Relaxed surfaces of La2Co (Pnma)

Miller indices refer to the conventional cell with roughly a = 7.0 Å, b = 5.4 Å, c = 8.3 Å. A slab's termination, or an adsorbate's site, needn't be the most stable one. Unless it was free, the lattice is the bulk crystal's, which may come from another functional.

A (112) slab (16 Co and 32 La atoms), relaxed in r2SCAN:
48
Lattice="8.8927 0 0 -2.236 11.9633 0 0 0 27.0511" pbc="T T F"
La 0.432 6.282 8.54
La 3.959 3.383 8.553
Co 0.45 0.293 8.687
La 7.087 9.639 8.686
La 7.143 0.523 8.873
La 3.039 8.748 8.941
Co 7.161 4.461 9.252
La 0.952 11.761 9.365
La 0.518 2.88 9.63
Co 2.835 4.963 9.551
La 5.841 6.275 9.579
Co 0.12 8.691 10.262
Co 4.418 9.252 10.609
La 6.184 3.335 11.491
Co 3.746 1.19 11.734
La 0.668 0.006 11.802
La 3.349 6.527 11.799
La -0.184 5.713 11.998
La 6.469 8.606 12.229
La 1.191 9.313 12.165
La 2.659 3.133 12.35
La 3.678 11.756 12.318
Co 8.305 1.841 12.352
Co 5.605 5.791 13.192
Co 1.052 6.172 13.859
La 2.978 0.208 14.733
La 3.997 8.831 14.701
Co -1.648 10.123 14.7
La 0.187 3.357 14.822
La 5.465 2.65 14.886
La 6.841 6.25 15.053
La 5.989 11.958 15.249
La 3.307 5.436 15.252
Co 2.911 10.774 15.317
La 0.472 8.628 15.56
Co 2.238 2.711 16.442
Co 6.536 3.273 16.789
La 6.139 9.083 17.422
La 0.816 5.688 17.472
Co 3.822 7.001 17.5
La 5.705 0.203 17.686
Co -0.504 7.503 17.799
La 3.617 3.215 18.11
La -0.486 11.441 18.178
La -0.431 2.324 18.365
Co 6.207 11.67 18.364
La 6.225 5.681 18.511
La 2.698 8.58 18.498

A (210) slab (16 Co and 32 La atoms), relaxed in r2SCAN with the first 16 atoms held:
48
Lattice="8.309 0 0 0 12.9566 0 0 0 27.3025" pbc="T T F"
La 5.453 0.87 11.934
La 7.01 7.348 11.934
Co 7.926 4.01 12.086
Co 4.537 10.489 12.086
Co 3.772 6.287 13.575
Co 0.383 12.765 13.575
La 2.856 2.949 13.727
La 1.299 9.428 13.727
La 7.384 2.597 14.272
La 0.925 5.79 14.343
La 5.08 9.076 14.272
La 3.229 12.269 14.343
La 5.453 5.439 14.887
La 7.01 11.917 14.887
Co 4.537 2.101 15.04
Co 7.926 8.579 15.04
La 1.203 0.499 7.946
La 2.952 6.977 7.946
La 5.42 0.142 8.318
La 7.043 6.62 8.318
La 3.472 3.272 8.357
La 0.682 9.75 8.357
La 6.98 3.17 9.335
Co 4.397 5.992 9.331
La 5.484 9.648 9.335
Co 8.067 12.47 9.331
Co 3.987 1.838 10.209
Co 0.168 8.316 10.209
La 1.354 4.926 10.748
La 2.8 11.404 10.748
La 0.992 1.276 11.403
La 5.037 4.531 11.44
La 3.163 7.754 11.403
La 7.426 11.009 11.44
Co 0.348 0.863 15.97
Co 3.806 7.341 15.97
Co 0.214 4.594 16.54
Co 3.94 11.073 16.54
La 2.022 1.975 16.975
Co 4.458 3.409 17
La 2.133 8.453 16.975
Co 8.006 9.887 17
La 5.311 0.678 17.127
La 7.153 7.156 17.127
La 3.242 5.155 17.603
La 0.912 11.634 17.603
La 7.223 3.41 17.876
La 5.24 9.888 17.876

A (001) slab (8 Co and 16 La atoms), relaxed in r2SCAN:
24
Lattice="5.4404 0 0 0 7.0343 0 0 0 30.7007" pbc="T T F"
La 4.08 0.107 7.828
La 1.36 4.01 7.983
Co 1.36 1.951 8.846
Co 4.08 5.509 9.311
La 4.08 2.783 10.083
La 1.36 0.027 10.418
La 1.36 3.584 11.977
La 4.08 6.171 12.329
Co 4.08 1.729 12.911
Co 1.36 5.229 13.629
La 1.36 0.77 14.212
La 4.08 3.305 14.568
La 4.08 6.822 16.133
La 1.36 4.287 16.489
Co 1.36 1.712 17.071
Co 4.08 5.246 17.79
La 4.08 2.654 18.372
La 1.36 0.067 18.724
La 1.36 3.544 20.283
La 4.08 6.301 20.618
Co 4.08 1.992 21.39
Co 1.36 5.468 21.855
La 1.36 0.493 22.718
La 4.08 3.624 22.872

A (010) slab (8 Co and 16 La atoms), relaxed in r2SCAN with the first 12 atoms held:
24
Lattice="7.0343 0 0 0 8.309 0 0 0 23.8006" pbc="T T F"
La 0.189 1.299 10.54
La 3.706 2.856 10.54
Co 5.268 4.537 10.54
La 0.837 5.08 10.54
La 4.354 7.384 10.54
Co 1.751 7.926 10.54
Co 5.283 0.383 13.26
La 2.68 0.925 13.26
La 6.198 3.229 13.26
Co 1.766 3.772 13.26
La 3.329 5.453 13.26
La 6.846 7.01 13.26
La 2.738 0.981 7.726
La 6.255 3.174 7.726
La 3.129 5.3 7.762
La 6.646 7.164 7.762
Co 5.293 0.606 8.36
Co 1.776 3.548 8.36
Co 5.258 4.761 15.441
Co 1.741 7.703 15.441
La 0.388 1.145 16.039
La 3.905 3.009 16.039
La 0.779 5.135 16.075
La 4.296 7.328 16.075

A (011) slab (12 Co and 24 La atoms), relaxed in r2SCAN:
36
Lattice="7.0343 0 0 0 9.9317 0 0 0 28.4416" pbc="T T F"
La 6.38 2.74 8.063
La 4.172 7.705 8.063
La 2.458 4.555 8.849
La 1.059 9.521 8.849
Co 5.192 4.1 9.293
Co 5.36 9.066 9.293
La 4.034 1.487 10.216
La 6.518 6.453 10.216
Co 1.477 1.757 10.482
Co 2.04 6.723 10.482
La 0.126 3.32 11.611
La 3.391 8.286 11.611
La 3.828 4.688 12.21
La 6.724 9.654 12.21
Co 5.131 1.108 13.199
Co 5.421 6.073 13.199
La 2.593 1.496 13.572
La 0.924 6.462 13.572
La 6.11 3.47 14.87
La 4.441 8.435 14.87
Co 1.613 3.858 15.242
Co 1.904 8.824 15.242
La 0.31 0.278 16.232
La 3.207 5.244 16.232
La 3.643 1.646 16.831
La 6.909 6.612 16.831
Co 4.994 3.209 17.959
Co 5.557 8.175 17.959
La 0.517 3.479 18.226
La 3.001 8.445 18.226
Co 1.675 0.866 19.148
Co 1.842 5.832 19.148
La 5.976 0.411 19.593
La 4.576 5.376 19.593
La 2.862 2.226 20.378
La 0.655 7.192 20.378

A (111) slab (12 Co and 24 La atoms), relaxed in r2SCAN:
36
Lattice="8.8927 0 0 3.3283 9.3574 0 0 0 26.9538" pbc="T T F"
La 3.999 5.595 8.059
La 8.582 5.131 8.294
La 5.977 2.188 8.494
La 2.552 2.581 9.574
Co 5.345 4.735 9.615
Co 9.937 5.837 9.789
La 3.813 9.062 9.839
Co 3.684 0.661 9.923
Co 8.109 1.534 10.087
La 9.246 8.767 10.689
La 6.591 6.855 10.851
La 8.94 3.732 11.633
La 3.135 5.723 11.55
La 5.475 3.023 11.926
La 2.947 0.678 12.673
Co 3.883 8.089 13.148
La 8.22 0.645 13.22
Co 2.199 3.424 13.233
Co 6.694 3.955 13.721
La 9.565 6.734 13.734
Co 8.338 8.647 13.806
La 5.946 6.7 14.281
La 3.417 4.355 15.028
La 8.846 3.646 15.321
La 5.758 1.655 15.403
La 2.301 0.523 16.102
La 2.975 7.969 16.265
Co 9.676 5.844 16.867
Co 5.209 6.717 17.031
La 8.408 7.673 17.115
Co 7.849 1.542 17.165
Co 3.548 2.643 17.338
La 6.341 4.797 17.379
La 2.915 5.19 18.46
La 9.204 2.248 18.66
La 4.894 1.783 18.895

A (120) slab (20 Co and 40 La atoms), relaxed in r2SCAN with the first 22 atoms held:
60
Lattice="8.309 0 0 0 15.0839 0 0 0 28.3202" pbc="T T F"
La 3.229 8.813 11.955
La 7.01 8.208 12.189
La 1.299 0.315 12.325
La 5.08 14.794 12.559
Co 3.772 6.385 12.894
Co 7.926 13.941 12.889
La 0.925 5.533 13.224
La 5.453 4.928 13.458
La 2.856 12.118 13.594
La 7.384 11.514 13.828
Co 0.383 3.105 14.163
Co 4.537 10.661 14.157
La 3.229 2.252 14.493
La 7.01 1.648 14.726
La 1.299 8.838 14.862
La 5.08 8.233 15.096
Co 7.926 7.38 15.426
Co 3.772 14.908 15.431
La 0.925 14.056 15.761
La 5.453 13.451 15.995
La 2.856 5.557 16.131
La 7.384 4.953 16.365
La 0.758 3.466 8.147
La 4.841 2.963 8.371
Co 3.296 4.48 8.548
La 3.213 10.311 8.656
La 7.314 9.366 8.872
La 3.169 14.841 9.296
La 7.139 14.997 9.472
Co 0.587 1.261 9.63
La 1.414 6.744 9.676
Co 4.943 9.155 9.654
La 5.107 6.282 9.813
Co 7.991 5.454 10.308
Co 3.381 12.907 10.609
La 0.881 12.142 10.658
La 2.746 3.48 11.126
La 5.571 11.619 11.056
La 7.27 3.041 11.286
Co 4.652 1.899 11.5
Co 0.306 9.729 11.567
Co 4.461 4.036 16.753
Co 0.498 11.867 16.82
La 3.116 10.724 17.034
La 6.9 10.285 17.194
La 1.416 2.147 17.264
Co 7.536 0.858 17.711
La 5.035 1.624 17.662
Co 3.837 8.312 18.012
La 0.952 7.484 18.507
La 5.569 7.022 18.644
Co 0.788 4.61 18.666
Co 4.742 12.505 18.69
La 2.984 13.852 18.848
La 7.324 14.009 19.025
La 3.16 4.4 19.448
La 7.367 3.455 19.664
Co 7.451 9.286 19.772
La 0.686 10.802 19.949
La 4.912 10.299 20.173

A (211) slab (16 Co and 32 La atoms), relaxed in r2SCAN with the first 19 atoms held:
48
Lattice="9.9317 0 0 3.9714 11.5043 0 0 0 26.2304" pbc="T T F"
La 7.293 9.251 11.065
La 3.63 10.156 11.288
La 8.471 5.765 11.52
La 1.644 4.174 11.587
Co 5.886 7.566 11.738
Co 10.852 7.557 11.75
La 3.447 1.011 12.292
La 10.456 10.493 12.844
Co 3.051 3.947 13.386
Co 8.017 3.938 13.398
La 12.259 7.331 13.549
La 5.432 5.74 13.616
La 10.273 1.348 13.848
La 6.61 2.254 14.071
La 5.491 9.366 14.303
La 8.596 7.775 14.37
Co 7.872 11.159 14.533
Co 12.838 11.168 14.521
La 10.398 4.612 15.075
La 6.48 5.322 8.088
La 12.526 11.419 8.147
La 5.486 9.457 8.167
La 10.406 5.621 8.346
Co 12.886 9.184 8.328
La 1.514 2.136 8.644
La 4.774 0.948 8.815
Co 9.212 3.991 9.101
Co 3.696 3.852 9.334
Co 6.649 6.996 9.439
La 10.304 8.969 9.55
La 3.579 6.856 9.944
Co 1.029 0.298 10.356
Co 6.015 0.3 10.537
La 8.385 2.135 10.841
La 5.226 3.806 10.935
La 3.356 2.565 15.669
Co 5.116 7.466 16.074
Co 9.901 7.315 16.42
La 9.337 11.035 16.353
La 7.429 4.708 16.517
La 12.479 9.165 16.505
Co 5.959 3.064 16.649
Co 10.337 2.85 16.917
La 5.614 11.361 16.908
La 4.001 5.738 17.012
La 8.584 1.537 17.309
La 7.292 8.157 17.736
La 10.365 6.063 18.305

A (120) slab (20 Co and 40 La atoms), relaxed in r2SCAN with the first 22 atoms held:
60
Lattice="8.309 0 0 0 15.0839 0 0 0 28.1895" pbc="T T F"
La 7.384 9.551 11.859
Co 0.383 1.143 12.195
Co 4.537 8.699 12.189
La 3.229 0.29 12.524
La 7.01 14.769 12.758
La 1.299 6.875 12.894
La 5.08 6.271 13.128
Co 7.926 5.418 13.458
Co 3.772 12.946 13.463
La 0.925 12.093 13.793
La 5.453 11.489 14.027
La 2.856 3.595 14.163
La 7.384 2.991 14.397
Co 4.537 2.138 14.726
Co 0.383 9.666 14.732
La 3.229 8.813 15.061
La 7.01 8.208 15.295
La 1.299 0.315 15.431
La 5.08 14.794 15.665
Co 3.772 6.385 16
Co 7.926 13.941 15.995
La 0.925 5.533 16.33
La 0.841 4.937 8.023
La 4.926 4.312 8.05
La 0.842 9.766 8.625
La 5.264 9.769 8.937
La 2.653 1.613 9.088
Co 7.504 3.799 9.072
Co 3.429 10.869 9.052
La 7.198 0.913 9.17
Co 3.344 4.261 9.837
La 3.136 7.168 9.83
Co 0.634 7.658 9.913
La 1.261 13.221 10.144
Co 5.018 0.547 10.283
La 6.89 6.381 10.371
La 5.096 13.023 10.419
Co 7.951 11.864 10.872
La 5.502 2.969 11.338
La 0.913 3.611 11.286
La 2.843 10.217 11.687
La 5.466 4.867 16.502
La 7.396 11.473 16.903
La 2.807 12.115 16.851
Co 0.358 3.22 17.317
La 3.213 2.06 17.771
La 1.419 8.703 17.819
Co 3.291 14.536 17.907
La 7.048 1.863 18.045
Co 7.676 7.426 18.276
La 5.173 7.916 18.359
Co 4.965 10.823 18.353
La 1.111 14.171 19.019
Co 4.88 4.215 19.138
Co 0.805 11.285 19.118
La 5.656 13.471 19.101
La 3.045 5.315 19.252
La 7.467 5.318 19.564
La 3.383 10.772 20.139
La 7.468 10.147 20.167

A (210) slab (16 Co and 32 La atoms), relaxed in r2SCAN with the first 24 atoms held:
48
Lattice="8.309 0 0 0 12.9566 0 0 0 25.9654" pbc="T T F"
Co 3.772 6.287 10.774
Co 0.383 12.765 10.774
La 2.856 2.949 10.926
La 1.299 9.428 10.926
La 7.384 2.597 11.47
La 0.925 5.79 11.542
La 5.08 9.076 11.47
La 3.229 12.269 11.542
La 5.453 5.439 12.086
La 7.01 11.917 12.086
Co 4.537 2.101 12.238
Co 7.926 8.579 12.238
Co 0.383 4.377 13.727
Co 3.772 10.856 13.727
La 1.299 1.04 13.88
La 2.856 7.518 13.88
La 5.08 0.688 14.424
La 7.384 7.166 14.424
La 3.229 3.881 14.495
La 0.925 10.359 14.495
La 7.01 3.529 15.04
La 5.453 10.007 15.04
Co 7.926 0.191 15.192
Co 4.537 6.67 15.192
La 1.236 4.963 8.021
La 2.919 11.441 8.021
Co 3.429 1.821 8.42
Co 0.725 8.299 8.42
La 0.761 1.314 8.546
La 5.129 4.423 8.481
La 3.394 7.792 8.546
La 7.335 10.901 8.481
La 5.354 0.975 9.198
La 7.11 7.453 9.198
Co 7.92 4.126 9.324
Co 4.543 10.604 9.324
Co 3.766 2.352 16.641
Co 0.389 8.831 16.641
La 1.199 5.504 16.767
La 2.955 11.982 16.767
La 4.916 5.164 17.419
La 7.548 11.643 17.419
La 0.974 2.055 17.484
Co 7.584 4.657 17.546
La 3.18 8.534 17.484
Co 4.88 11.135 17.546
La 5.39 1.515 17.944
La 7.073 7.994 17.944

A (110) slab (12 Co and 24 La atoms), relaxed in r2SCAN:
36
Lattice="8.309 0 0 0 8.8927 0 0 0 28.5414" pbc="T T F"
La 0.885 2.106 8.495
Co 3.427 3.619 8.612
La 5.184 2.325 8.861
La 1.036 6.031 8.914
La 5.043 5.831 9.228
Co 7.716 4.974 9.993
Co 0.626 0.629 10.251
La 3.208 8.694 10.469
La 6.901 8.227 10.993
La 2.777 3.49 11.273
La 7.347 2.924 11.631
Co 3.848 6.65 11.965
Co 4.605 2.035 12.183
La 0.909 6.018 12.685
La 5.456 5.411 12.989
La 1.305 0.692 13.295
La 5.044 0.188 13.662
Co 7.93 8.289 14.246
Co 0.379 3.932 14.295
La 3.265 3.141 14.879
La 7.004 2.636 15.246
La 2.853 6.81 15.552
La 7.4 6.203 15.857
Co 3.704 1.293 16.358
Co 4.461 5.571 16.577
La 0.962 0.405 16.911
La 5.532 8.731 17.269
La 1.408 3.994 17.548
La 5.101 3.527 18.073
Co 7.683 2.699 18.291
Co 0.593 7.247 18.548
La 3.266 6.39 19.314
La 7.273 6.19 19.628
La 3.125 1.003 19.68
Co 4.882 8.602 19.93
La 7.424 1.223 20.047

A (021) slab (20 Co and 40 La atoms), relaxed in r2SCAN with the first 24 atoms held:
60
Lattice="7.0343 0 0 0 17.486 0 0 0 29.374" pbc="T T F"
Co 5.268 3.889 12.221
La 0.837 4.405 12.39
La 3.329 13.502 12.506
La 6.846 14.982 12.99
La 4.354 6.594 13.106
Co 1.751 7.11 13.275
Co 5.283 16.58 13.514
La 2.68 17.096 13.682
La 0.189 8.708 13.798
La 3.706 10.188 14.283
La 6.198 1.799 14.399
Co 1.766 2.315 14.568
Co 5.268 11.786 14.806
La 0.837 12.301 14.975
La 3.329 3.913 15.091
La 6.846 5.393 15.576
La 4.354 14.491 15.692
Co 1.751 15.006 15.86
Co 5.283 6.991 16.099
La 2.68 7.507 16.268
La 0.189 16.604 16.384
La 3.706 0.598 16.868
La 6.198 9.696 16.984
Co 1.766 10.212 17.153
La 6.589 16.639 8.155
La 2.734 1.253 8.385
Co 5.32 0.766 9.034
La 6.261 3.503 9.142
La 4.254 11.929 9.226
La 3.006 5.339 9.733
La 1.068 13.844 9.714
Co 1.818 3.427 9.833
Co 5.371 13.599 10.073
La 6.364 7.464 10.194
La 4.127 16.088 10.468
Co 1.625 16.464 10.631
La 2.53 9.167 10.994
La 0.223 0.818 11.255
Co 5.194 8.977 11.28
La 3.795 2.211 11.696
La 6.415 11.364 11.828
Co 1.897 11.771 11.988
Co 5.138 2.329 17.386
La 0.62 2.737 17.546
La 3.239 11.89 17.678
Co 1.84 5.123 18.094
La 6.811 13.283 18.119
La 4.505 4.934 18.38
Co 5.409 15.123 18.743
La 2.908 15.499 18.906
La 0.67 6.636 19.18
Co 1.663 0.502 19.301
Co 5.216 10.674 19.541
La 4.028 8.761 19.641
La 5.966 0.256 19.66
La 2.78 2.172 20.148
La 0.774 10.598 20.232
Co 1.714 13.334 20.34
La 4.3 12.847 20.989
La 0.446 14.947 21.219
